Relaxed surfaces of NCa2In2Tl2 (P-3m1)

Miller indices refer to the conventional cell with roughly a = 3.5 Å, c = 16.3 Å. A slab's termination, or an adsorbate's site, needn't be the most stable one. Unless it was free, the lattice is the bulk crystal's, which may come from another functional.

A (0001) slab (2 Ca, 2 In, 1 N and 2 Tl atoms), relaxed in r2SCAN:
7
Lattice="3.5874 0 0 -1.7937 3.1068 0 0 0 28.1116" pbc="T T F"
Tl 1.794 1.036 7.294
In 0 2.071 9.929
Ca 1.794 1.036 12.815
N 0 0 14.056
Ca 0 2.071 15.296
In 1.794 1.036 18.183
Tl 0 2.071 20.818
